Relaxed point defects in SeRb2 (Fm-3m)

Each is one defect in a periodic cell, named by the atoms that it adds and removes. Nearby atoms may have rearranged, and its site needn't be the most stable one. Unless it was free, the lattice is the bulk crystal's, which may come from another functional.

One Se vacancy (Rb32Se15, charge +2), relaxed in r2SCAN+rVV10:
47
Lattice="-7.9798 7.9798 -7.9798 7.9798 7.9798 -7.9798 -7.9798 -7.9798 -7.9798" pbc="T T T"
Rb -9.959 5.994 -17.91
Rb -5.996 5.993 -17.911
Se -11.966 3.991 -15.96
Se -3.989 3.99 -15.96
Se -7.977 7.981 -15.96
Rb -9.924 1.988 -13.974
Rb -6.032 1.988 -13.973
Rb -9.96 5.995 -14.009
Rb -5.995 5.994 -14.008
Rb -1.981 6.028 -13.975
Rb -1.98 9.931 -13.975
Rb -2.206 2.216 -13.748
Rb -2.206 13.741 -13.744
Se -11.968 0.001 -11.971
Se -3.986 0 -11.972
Se -7.977 3.992 -11.969
Se 0.003 3.99 -11.972
Se -3.988 7.98 -11.97
Se 0.002 11.968 -11.969
Rb -10.191 -5.758 -10.199
Rb -5.765 -5.761 -10.198
Rb -10.186 5.766 -10.194
Rb -5.768 5.766 -10.192
Rb -9.96 -1.951 -9.966
Rb -5.995 -1.951 -9.966
Rb -9.96 1.953 -9.966
Rb -5.995 1.954 -9.967
Rb -1.944 5.993 -9.966
Rb 1.948 5.992 -9.967
Rb -1.944 9.965 -9.964
Rb 1.948 9.966 -9.966
Rb -1.98 1.987 -9.932
Rb 1.985 1.987 -9.933
Se -7.978 0.001 -7.981
Se -3.987 3.99 -7.981
Se 3.992 3.992 -7.981
Se 0.004 7.98 -7.98
Rb -5.995 -1.952 -5.996
Rb -5.995 1.952 -5.996
Rb -1.98 1.988 -6.031
Rb 1.984 1.987 -6.03
Rb -1.944 5.995 -5.996
Rb 1.949 5.994 -5.995
Rb -5.767 -5.765 -5.769
Rb -5.764 5.76 -5.763
Se -3.988 0 -3.99
Se 0.002 3.992 -3.991

One Se vacancy (Rb32Se15, charge +1, atomic moments summing to 0.3 μB), relaxed in r2SCAN+rVV10:
47
Lattice="-7.9798 7.9798 -7.9798 7.9798 7.9798 -7.9798 -7.9798 -7.9798 -7.9798" pbc="T T T"
Rb -9.965 5.991 -17.93
Rb -5.99 5.991 -17.93
Se -11.971 3.987 -15.96
Se -3.984 3.987 -15.96
Se -7.978 7.98 -15.96
Se -3.984 11.974 -15.961
Rb -9.945 1.99 -13.971
Rb -6.01 1.991 -13.971
Rb -9.965 5.991 -13.991
Rb -5.99 5.992 -13.991
Rb -1.985 6.011 -13.971
Rb -1.985 9.95 -13.972
Rb -2.088 2.093 -13.869
Rb -2.087 13.867 -13.868
Se -11.971 0.001 -11.974
Se -3.984 0.001 -11.974
Se -7.978 3.995 -11.966
Se 0.002 3.987 -11.975
Se -3.991 7.981 -11.967
Se 0.002 11.974 -11.974
Rb -10.067 5.889 -10.072
Rb -5.887 5.888 -10.072
Rb -9.965 -1.969 -9.97
Rb -5.99 -1.969 -9.97
Rb -9.965 1.971 -9.97
Rb -5.99 1.97 -9.969
Rb -1.985 1.99 -9.95
Rb 1.99 1.99 -9.95
Rb -1.965 5.991 -9.97
Rb 1.97 5.991 -9.97
Rb -1.965 9.97 -9.969
Rb 1.97 9.97 -9.97
Se -7.977 0.001 -7.981
Se -3.991 3.994 -7.981
Se 0.002 7.98 -7.981
Rb -5.99 -1.969 -5.992
Rb -5.99 1.97 -5.992
Rb -1.985 1.99 -6.011
Rb 1.99 1.99 -6.011
Rb -1.965 5.991 -5.991
Rb 1.97 5.991 -5.992
Rb -5.888 -5.888 -5.89
Rb -5.886 5.887 -5.887
Se -3.984 0.001 -3.987
Se 0.002 3.987 -3.987
Rb -2.088 2.094 -2.094
Rb 2.093 2.094 -2.094

One interstitial Se atom (Rb32Se17, charge -2), relaxed in r2SCAN+rVV10:
49
Lattice="-7.9798 7.9798 -7.9798 7.9798 7.9798 -7.9798 -7.9798 -7.9798 -7.9798" pbc="T T T"
Rb -6.013 6.01 -21.929
Rb -6.013 6.011 -17.979
Rb -9.947 2.014 -17.93
Rb -9.947 5.963 -17.928
Rb -5.964 9.944 -17.93
Rb -2.015 9.943 -17.929
Se -3.991 3.987 -16.229
Se -11.97 3.988 -15.962
Se -3.99 11.968 -15.962
Rb -9.948 -1.971 -13.95
Rb -13.944 1.963 -13.996
Rb -9.995 1.964 -13.996
Rb -1.967 9.994 -13.995
Rb -1.967 13.943 -13.996
Rb -5.899 2.077 -13.886
Rb -2.082 2.077 -13.889
Rb -5.899 5.899 -13.885
Rb -2.084 5.899 -13.887
Rb 1.967 9.944 -13.949
Se -3.99 -0.266 -11.974
Se -11.969 -0.003 -11.973
Se -8.238 3.987 -11.972
Se -3.99 3.988 -11.975
Se 0.258 3.986 -11.974
Se -3.989 8.242 -11.974
Se 0 11.969 -11.973
Rb -5.897 2.075 -10.063
Rb -2.079 2.076 -10.065
Rb -5.899 5.899 -10.063
Rb -2.082 5.899 -10.066
Rb -6.013 -5.967 -9.951
Rb -9.947 -1.97 -10
Rb -6.012 -2.018 -9.95
Rb 2.014 6.008 -9.951
Rb 5.964 6.01 -9.951
Rb 1.966 9.944 -9.999
Se -7.979 -0.002 -7.984
Se -0.001 -0.001 -7.983
Se 0 7.978 -7.983
Se -3.991 3.987 -7.722
Rb -5.965 -1.971 -6.016
Rb -2.016 -1.97 -6.014
Rb -1.968 1.964 -5.97
Rb 1.968 2.013 -6.016
Rb 1.967 5.963 -6.016
Se -3.991 -0.002 -3.993
Se 0 3.988 -3.994
Rb -1.967 1.964 -2.021
Se 0 -0.002 -0.004

One interstitial Se atom (Rb32Se17, charge -1, atomic moments summing to 0.6 μB), relaxed in r2SCAN+rVV10:
49
Lattice="-7.9798 7.9798 -7.9798 7.9798 7.9798 -7.9798 -7.9798 -7.9798 -7.9798" pbc="T T T"
Rb -6.003 5.994 -21.928
Rb -6.002 5.994 -17.979
Rb -9.951 5.998 -17.941
Rb -5.954 9.948 -17.934
Rb -2.027 9.949 -17.934
Se -3.99 3.987 -16.177
Se -11.969 3.987 -16.003
Se -7.98 7.978 -15.963
Se -3.991 11.967 -15.923
Rb -13.932 1.968 -13.993
Rb -10.006 1.969 -13.993
Rb -5.979 2.097 -13.958
Rb -2.001 2.097 -13.961
Rb -5.978 5.878 -13.961
Rb -2.001 5.878 -13.959
Rb -1.972 9.955 -13.986
Rb -1.971 13.977 -13.987
Rb -9.957 -1.985 -13.95
Rb 1.976 9.959 -13.949
Se -11.97 -0.011 -11.974
Se -3.988 -0.027 -11.975
Se -8.212 3.989 -11.974
Se -3.99 3.988 -11.973
Se 0.232 3.986 -11.974
Se -3.992 8.002 -11.974
Se -0.03 11.967 -11.973
Rb -9.957 -1.985 -9.999
Rb -6.007 -1.981 -9.961
Rb -5.98 2.097 -9.99
Rb -2.002 2.097 -9.987
Rb -5.98 5.877 -9.987
Rb -2 5.878 -9.989
Rb 2.026 6.006 -9.955
Rb 5.952 6.007 -9.954
Rb -1.972 9.955 -9.962
Rb 1.977 9.96 -9.998
Se -7.98 -0.002 -7.984
Se -7.98 7.978 -7.983
Se 0 7.978 -7.983
Se -3.99 3.987 -7.771
Rb -5.954 -1.973 -6.013
Rb -2.026 -1.973 -6.013
Rb -1.978 1.98 -5.969
Rb 1.97 1.977 -6.007
Rb 1.971 5.998 -6.007
Se -3.99 0.007 -3.994
Se 0.03 3.988 -3.994
Rb -1.977 1.98 -2.02
Rb 1.971 1.977 -1.981

Se in place of one Rb atom (Rb31Se17, charge +1), relaxed in r2SCAN+rVV10:
48
Lattice="-7.9798 7.9798 -7.9798 7.9798 7.9798 -7.9798 -7.9798 -7.9798 -7.9798" pbc="T T T"
Se -6.574 9.352 -21.319
Se -4.331 8.162 -20.138
Rb -6.099 6.001 -17.975
Rb -2.084 6.055 -18.029
Rb -5.937 9.967 -17.77
Se -4.027 4.048 -16.024
Se -0.058 7.931 -15.999
Se 0.287 0.294 -15.49
Rb -10.305 2.117 -14.095
Rb -6.019 -1.977 -13.98
Rb -10.012 -1.948 -13.99
Rb -6.16 2.033 -14.01
Rb -2.201 2.027 -13.998
Rb -1.963 5.948 -14.005
Rb -1.999 9.952 -13.982
Rb -1.973 -1.963 -13.879
Rb -5.994 6 -13.947
Se 0.273 3.53 -12.257
Se -4.059 0.072 -12.048
Se 0.05 11.91 -12.046
Se -8.038 -3.957 -11.927
Se -8.042 4.035 -11.928
Se -3.971 7.935 -11.928
Se 4.009 7.934 -11.931
Rb -5.982 -1.912 -10.061
Rb -1.856 -1.833 -10.141
Rb -1.937 10.006 -10.051
Rb -1.974 1.901 -10.01
Rb -10.013 2.011 -10.026
Rb -6.019 2.003 -9.997
Rb -1.971 5.944 -10.024
Rb 1.998 5.94 -10.035
Rb 1.986 9.95 -9.995
Rb -9.943 -5.95 -9.943
Rb -5.979 6.039 -9.933
Rb 6.003 6.026 -9.944
Rb -5.863 -5.838 -9.728
Se -3.758 -3.73 -8.246
Se -3.942 3.969 -8.054
Se 4.039 4.059 -7.965
Se -0.062 7.933 -8.03
Se 0.051 0.07 -7.926
Rb -5.865 -2.253 -6.136
Rb -1.937 -1.921 -6.025
Rb -5.962 1.849 -6.034
Rb -1.999 2.006 -5.971
Rb -5.933 5.795 -5.982
Rb 2.019 2.036 -5.847

Se in place of one Rb atom (Rb31Se17, charge +3), relaxed in r2SCAN+rVV10:
48
Lattice="-7.9798 7.9798 -7.9798 7.9798 7.9798 -7.9798 -7.9798 -7.9798 -7.9798" pbc="T T T"
Se -8.043 3.982 -19.908
Rb -6.068 5.975 -17.953
Rb -2.041 6.014 -17.99
Rb -5.984 9.937 -17.8
Se -3.992 4.031 -16.006
Se -0.066 7.983 -16.019
Se -12.448 3.478 -15.453
Se -15.422 0.516 -15.438
Se -13.925 1.978 -13.95
Rb -9.8 1.979 -13.951
Rb -5.984 2.002 -13.974
Rb -2.133 1.998 -13.97
Rb -5.994 5.988 -13.959
Rb -2.009 5.996 -14.036
Rb -2.02 9.974 -13.97
Rb 1.963 9.969 -13.973
Rb -2.006 -2.004 -13.906
Rb 1.998 13.804 -13.932
Se 0.536 3.466 -12.487
Se -12.413 0.451 -12.425
Se -8.046 -3.936 -11.978
Se -3.972 7.95 -11.968
Se -3.994 -0.034 -11.942
Se -7.982 4.043 -11.926
Se 4.006 7.974 -11.946
Rb -9.99 -5.916 -9.994
Rb -6.076 -1.974 -10.004
Rb -2.011 -1.996 -9.984
Rb -2.008 1.929 -9.971
Rb -5.999 2.009 -9.985
Rb -9.995 2.06 -9.994
Rb -5.951 6.013 -9.955
Rb -2.035 6 -9.968
Rb 2.027 5.958 -10.009
Rb 5.941 5.969 -10
Rb -2.011 9.913 -9.968
Rb 1.983 9.965 -9.986
Se -0.064 -0.05 -7.977
Se -3.97 3.991 -8.022
Se 4.007 4.027 -7.986
Se -0.003 7.932 -8.037
Rb -2.017 5.999 -6.053
Rb -5.994 -1.848 -6.023
Rb -2.019 1.997 -5.988
Rb 1.962 1.999 -5.98
Rb 1.98 5.988 -6.001
Rb -2.011 -2.009 -5.927
Rb 1.986 2.029 -2.149

Se in place of one Rb atom (Rb31Se17, charge -1), relaxed in r2SCAN+rVV10:
48
Lattice="-7.9798 7.9798 -7.9798 7.9798 7.9798 -7.9798 -7.9798 -7.9798 -7.9798" pbc="T T T"
Se -3.832 7.744 -19.754
Rb -5.99 9.959 -18.313
Rb -9.74 6.188 -18.192
Rb -5.98 1.991 -17.898
Rb -5.922 5.907 -17.873
Rb -2.013 9.909 -17.931
Rb -1.885 5.839 -17.805
Rb -13.986 1.875 -17.719
Se -11.466 4.06 -16.471
Se -0.197 15.723 -16.12
Se -4.078 11.878 -15.98
Se -7.99 -0.032 -15.882
Se -3.972 3.898 -15.875
Se -0.022 8.004 -15.909
Rb -13.964 -1.671 -13.971
Rb -1.639 1.976 -13.963
Rb -6.066 5.935 -13.963
Rb -6.018 9.928 -13.966
Rb -2.052 9.972 -13.974
Rb 1.984 10.026 -13.958
Rb -5.99 -2.044 -13.889
Rb -10.214 1.876 -13.948
Rb -5.988 1.949 -13.936
Rb -2.103 5.961 -13.914
Rb 1.665 6.156 -13.639
Se -3.991 0.007 -11.966
Se -8.06 3.906 -12.028
Se -4.07 7.948 -11.963
Se 0.051 11.986 -12.023
Se 3.937 8.004 -11.949
Se -0.234 4.136 -11.739
Rb -1.784 9.756 -10.188
Rb 5.835 5.839 -10.086
Rb -6.027 1.972 -9.972
Rb -6.082 5.885 -10.012
Rb 5.963 9.908 -9.955
Rb -2.086 2.034 -9.884
Rb 1.941 5.962 -9.868
Rb -5.971 -2.061 -9.833
Rb -2.163 6.052 -9.811
Se -0.006 0.006 -7.982
Se -4.069 4.004 -7.904
Se -5.109 -4.601 -6.863
Rb 5.903 5.909 -6.053
Rb -2.143 -2.065 -6.003
Rb -2 1.97 -5.946
Rb -1.96 5.886 -5.893
Se 0.054 3.906 -3.914

Se in place of one Rb atom (Rb31Se17, charge -3), loosely relaxed in r2SCAN+rVV10:
48
Lattice="-7.9798 7.9798 -7.9798 7.9798 7.9798 -7.9798 -7.9798 -7.9798 -7.9798" pbc="T T T"
Rb -9.684 6.27 -18.249
Rb -9.906 2.084 -18.026
Rb -5.892 5.919 -17.896
Rb -13.961 1.995 -17.329
Se -11.569 4.386 -16.36
Se -7.887 8.07 -16.001
Se -4.08 11.878 -16.002
Se -8.015 0.089 -15.873
Se -3.952 3.899 -15.874
Rb -9.907 6.048 -14.057
Rb -13.962 -1.363 -13.967
Se -13.962 1.994 -13.971
Rb -10.604 1.995 -13.968
Rb -5.984 1.996 -13.967
Rb -1.361 1.997 -13.966
Rb -5.983 5.982 -13.968
Rb -1.993 9.975 -13.968
Rb -9.906 -2.063 -13.878
Rb -2.06 6.048 -13.875
Se -3.953 0.09 -12.064
Se -8.015 3.899 -12.064
Se 0.093 12.007 -12.066
Se -4.081 8.071 -11.937
Se -11.57 -0.397 -11.578
Se -0.398 4.385 -11.578
Rb 1.996 1.995 -10.616
Rb -10.262 5.695 -10.268
Rb -5.892 -1.933 -10.044
Rb -5.983 1.995 -9.98
Rb -6.073 5.918 -10.045
Rb 1.995 9.975 -9.981
Rb -9.907 1.905 -9.915
Rb -2.06 2.087 -9.915
Rb 1.902 6.045 -9.918
Rb -9.686 -2.284 -9.695
Rb -2.284 6.271 -9.693
Se -7.888 -0.038 -7.893
Se -4.08 4.026 -7.892
Rb 5.919 5.918 -6.076
Rb -5.984 -2.628 -5.987
Rb -5.984 1.995 -5.987
Rb -1.994 1.995 -5.988
Rb 1.996 1.996 -5.989
Rb 1.995 5.983 -5.988
Se -4.08 -0.038 -4.085
Se 0.093 3.897 -3.957
Rb -2.061 1.906 -2.066
Se -0.397 -0.396 -0.399

Se in place of one Rb atom (Rb31Se17, charge +2, atomic moments summing to 0.6 μB), relaxed in r2SCAN+rVV10:
48
Lattice="-7.9798 7.9798 -7.9798 7.9798 7.9798 -7.9798 -7.9798 -7.9798 -7.9798" pbc="T T T"
Se -6.346 9.593 -21.563
Se -4.481 8.292 -20.265
Rb -2.005 2.033 -17.953
Rb -6.097 5.989 -17.962
Rb -2.031 6.012 -17.986
Rb -2.015 10.006 -17.969
Rb -5.952 9.99 -17.726
Se -4.026 4.051 -16.026
Se -0.059 7.939 -15.99
Se 0.35 0.352 -15.417
Rb -10.134 2.108 -14.083
Rb -6.014 -1.984 -13.964
Rb -6.112 2.02 -13.998
Rb -2.234 2.028 -14
Rb -6.007 5.995 -13.954
Rb -2.004 5.978 -14.009
Rb -2 9.959 -13.964
Rb -2 -1.989 -13.874
Se 0.345 3.45 -12.321
Se -4.034 0.042 -12.018
Se 0.026 11.936 -12.016
Se -8.04 -3.965 -11.934
Se -8.03 4.015 -11.931
Se -3.982 7.936 -11.935
Se 3.998 7.941 -11.932
Rb -1.927 -1.91 -10.066
Rb -5.994 -1.931 -10.044
Rb -2 1.898 -9.985
Rb -6.013 1.987 -9.991
Rb -5.963 5.993 -9.966
Rb -2.001 5.984 -9.988
Rb 2.016 5.971 -9.988
Rb -1.947 9.981 -10.041
Rb 1.973 9.957 -9.99
Rb -5.883 -5.866 -9.834
Se -3.85 -3.837 -8.139
Se 0.025 0.041 -7.951
Se -3.942 3.965 -8.047
Se 4.038 4.051 -7.96
Se -0.051 7.935 -8.011
Rb -5.882 -2.14 -6.109
Rb -1.948 -1.933 -5.998
Rb -5.974 1.878 -6.02
Rb -2.001 1.988 -5.976
Rb -5.95 5.753 -6.004
Rb -2.015 5.996 -6.023
Rb 2.006 2.023 -5.873
Rb -2.005 -1.991 -2.004

Se in place of one Rb atom (Rb31Se17, charge -2, atomic moments summing to 0.6 μB), relaxed in r2SCAN+rVV10:
48
Lattice="-7.9798 7.9798 -7.9798 7.9798 7.9798 -7.9798 -7.9798 -7.9798 -7.9798" pbc="T T T"
Rb -6.07 6.705 -21.856
Rb -5.915 9.898 -18.288
Rb -9.75 6.202 -18.191
Rb -9.915 2.065 -18.011
Rb -5.898 5.893 -17.901
Se -8.01 0.003 -15.96
Se -7.88 8.037 -15.982
Se -4.046 11.867 -15.985
Se -3.964 3.883 -15.9
Rb -9.892 6.033 -14.06
Rb -2.044 13.88 -14.06
Rb -1.648 1.922 -14.039
Rb -6.068 1.959 -14.003
Rb -5.96 5.953 -13.962
Rb -1.996 5.989 -13.953
Rb -1.964 9.95 -13.963
Rb -9.915 -2.045 -13.896
Rb -10.756 2.097 -13.863
Rb -5.95 9.94 -13.886
Se 1.637 2.363 -13.598
Se -3.964 0.065 -12.081
Se -8.038 3.902 -12.062
Se 0.086 12.022 -12.059
Se -3.995 7.987 -11.936
Se -0.182 4.18 -11.788
Se -11.647 -0.342 -11.651
Rb -10.18 5.76 -10.203
Rb -5.901 -1.932 -10.075
Rb -5.961 2.001 -10.009
Rb -1.995 2.014 -9.978
Rb -6.048 5.925 -10.042
Rb 1.992 5.987 -9.979
Rb 1.995 9.95 -10.01
Rb -9.896 1.899 -9.937
Rb -2.101 6.1 -9.867
Rb -9.754 -2.221 -9.769
Rb -6.074 -5.891 -9.231
Se -3.663 -3.662 -8.324
Se -8.287 7.646 -8.313
Se -3.994 4.03 -7.978
Se -7.881 -0.02 -7.929
Rb -5.915 -2.325 -6.064
Rb -1.967 2.001 -6.01
Rb -5.949 2.072 -6.024
Rb 1.993 5.955 -6.011
Se -4.044 -0.022 -4.096
Se 0.086 3.904 -3.938
Rb -2.042 1.9 -2.082

Rb in place of one Se atom (Rb33Se15, charge +1), loosely relaxed in r2SCAN+rVV10:
48
Lattice="-7.9798 7.9798 -7.9798 7.9798 7.9798 -7.9798 -7.9798 -7.9798 -7.9798" pbc="T T T"
Rb -9.928 6.006 -17.903
Rb -5.994 6.004 -17.935
Rb -5.993 9.946 -17.935
Se -11.929 4.026 -15.964
Se -4.015 4.023 -15.963
Se -7.959 7.975 -15.962
Se -4.016 11.926 -15.963
Rb -0.745 0.038 -15.944
Rb -6.03 1.948 -14.009
Rb -9.963 1.964 -13.994
Rb -9.931 6.007 -14.023
Rb -5.995 6.003 -13.989
Rb -1.948 6.038 -13.994
Rb -5.994 9.947 -13.989
Rb -1.95 9.914 -13.993
Rb -13.746 2.203 -13.754
Rb -2.383 2.428 -13.529
Rb -2.365 13.536 -13.547
Se -7.956 3.927 -12.033
Se -3.95 7.974 -12.014
Se -11.928 -0.005 -11.931
Se -4.015 -0.006 -11.935
Se 0.026 4.044 -11.914
Se 0.026 11.906 -11.913
Rb -10.34 5.567 -10.393
Rb -5.78 5.776 -10.182
Rb -5.771 10.179 -10.19
Rb -5.994 -1.976 -9.955
Rb -9.928 -1.943 -9.952
Rb -9.93 1.937 -9.953
Rb -5.994 1.969 -9.957
Rb -1.985 6.007 -9.952
Rb -1.984 9.943 -9.952
Rb -1.949 1.964 -9.92
Rb 1.953 6.02 -9.938
Rb 1.951 9.928 -9.938
Se -7.959 -0.003 -7.984
Se -3.95 3.945 -7.984
Se -0.02 7.974 -7.983
Rb -5.994 -1.977 -6.013
Rb -5.994 1.97 -6.011
Rb -1.95 1.964 -6.046
Rb -1.984 6.007 -6.014
Rb 1.952 6.019 -6.029
Rb -5.774 5.773 -5.781
Se 0.025 4.045 -4.052
Se -4.018 -0.005 -4.033
Rb -2.377 2.421 -2.432

Rb in place of one Se atom (Rb33Se15, charge +3), relaxed in r2SCAN+rVV10:
48
Lattice="-7.9798 7.9798 -7.9798 7.9798 7.9798 -7.9798 -7.9798 -7.9798 -7.9798" pbc="T T T"
Rb -10.022 5.782 -21.714
Rb -9.914 6.016 -17.928
Rb -5.926 6.009 -17.913
Rb -5.905 9.969 -17.905
Se -3.981 3.832 -15.977
Se -11.87 3.991 -15.956
Se -7.908 7.985 -15.957
Rb -9.841 1.967 -13.992
Rb -9.903 6.018 -13.989
Rb -5.913 6 -14.024
Rb -1.92 6.016 -14.013
Rb -5.91 9.969 -14.022
Rb -1.93 9.971 -14.009
Rb -6.105 2.108 -13.856
Rb -6.095 -2.133 -13.819
Rb -13.7 2.155 -13.801
Rb -2.178 2.296 -13.662
Se -3.982 -0.018 -12.129
Se -11.869 0.006 -11.965
Se 0.058 3.942 -12.021
Se -3.88 7.978 -11.992
Se 0.051 12.009 -12.011
Se -7.914 4.015 -11.947
Se 4.023 7.975 -11.786
Rb -10.03 -5.761 -10.179
Rb -10.031 5.737 -10.231
Rb -5.669 5.775 -10.186
Rb -5.674 10.163 -10.18
Rb 1.885 5.845 -10.123
Rb 1.89 10.111 -10.111
Rb -5.928 -1.956 -9.953
Rb -5.913 1.934 -9.965
Rb -1.853 5.995 -9.965
Rb -1.849 9.949 -9.961
Rb -9.917 -1.971 -9.945
Rb -1.917 1.946 -9.949
Rb -9.904 1.974 -9.942
Se -7.911 0.004 -7.979
Se -3.88 3.968 -7.984
Se 4.025 4.186 -7.982
Rb 3.708 7.949 -7.997
Se 0.239 7.963 -7.992
Rb -5.909 -1.949 -5.998
Rb -5.91 1.934 -5.994
Rb -1.928 1.95 -5.99
Rb -1.848 5.997 -6.006
Rb -5.665 5.77 -5.783
Se 0.049 3.943 -3.944

Rb in place of one Se atom (Rb33Se15, charge +2, atomic moments summing to 0.3 μB), relaxed in r2SCAN+rVV10:
48
Lattice="-7.9798 7.9798 -7.9798 7.9798 7.9798 -7.9798 -7.9798 -7.9798 -7.9798" pbc="T T T"
Rb -9.895 5.869 -21.819
Rb -9.933 6.008 -17.956
Rb -5.925 5.987 -17.925
Rb -5.914 9.971 -17.921
Se -3.955 3.812 -15.963
Se -11.896 3.988 -15.962
Se -7.921 7.976 -15.962
Rb -9.876 1.97 -13.989
Rb -9.93 6.007 -13.966
Rb -5.92 5.987 -14.006
Rb -1.942 5.984 -14
Rb -5.913 9.971 -14.009
Rb -1.943 9.98 -14
Rb -13.802 2.072 -13.886
Rb -6.063 2.123 -13.837
Rb -1.949 2.141 -13.82
Se -3.953 -0.004 -12.147
Se -11.894 -0.004 -11.969
Se 0.051 3.961 -11.997
Se -3.904 7.977 -11.985
Se 0.046 11.994 -12.001
Se -7.937 4.015 -11.945
Se 4.039 7.978 -11.789
Rb -9.902 -5.857 -10.094
Rb -9.887 5.869 -10.093
Rb -5.784 5.876 -10.081
Rb 1.933 5.851 -10.109
Rb -5.803 10.057 -10.075
Rb 1.924 10.103 -10.111
Rb -5.925 -1.968 -9.972
Rb -9.928 1.996 -9.951
Rb -5.919 1.953 -9.972
Rb -1.941 1.96 -9.975
Rb -1.877 6.002 -9.956
Rb -1.884 9.952 -9.959
Rb -9.932 -1.998 -9.95
Se -7.923 -0.003 -7.984
Se -3.902 3.973 -7.983
Se 4.042 4.175 -7.981
Se 0.248 7.976 -7.982
Rb 3.777 7.981 -7.98
Rb -5.917 -1.964 -5.99
Rb -5.914 1.951 -5.99
Rb -1.942 1.959 -5.982
Rb -1.882 6 -6.009
Rb 1.927 5.848 -5.855
Rb -5.797 5.88 -5.899
Se 0.046 3.958 -3.966
